Relaxed structures: Ag3Sn with Zn on 9 of 18 Ag sites and In on 3 of 6 Sn sites

The cell and atoms relaxed within their starting symmetry. The learned potential PET-MAD chose the sites of any additives.

The crystal (Ag9In3Sn3Zn9), relaxed in r2SCAN:
24
Lattice="7.3056 -0.3752 0.6103 2.982 6.5443 0.1005 1.3972 1.2255 9.1306" pbc="T T T"
Ag 4.323 4.749 0.506
Ag 2.35 2.741 0.927
Zn 4.169 0.78 1.44
Sn 6.681 2.286 1.655
Zn 1.509 0.436 1.96
Sn 9.214 5.139 2.611
Ag 6.224 5.027 2.651
Zn 4.244 3.176 2.867
Zn 8.906 2.623 4.103
In 3.989 0.685 4.389
Ag 7.025 0.723 4.401
Zn 4.49 5.711 4.592
Sn 6.437 3.468 5.282
Ag 3.439 3.339 5.432
Zn 9.026 4.99 5.554
Zn 1.465 1.474 5.872
Zn 5.969 0.966 6.852
Ag 6.903 5.762 7.021
In 3.873 5.505 7.415
Ag 8.719 3.62 7.943
In 3.374 1.839 8.086
Ag 5.818 3.366 8.152
Ag 7.61 1.203 8.973
Zn 8.495 6.04 9.211
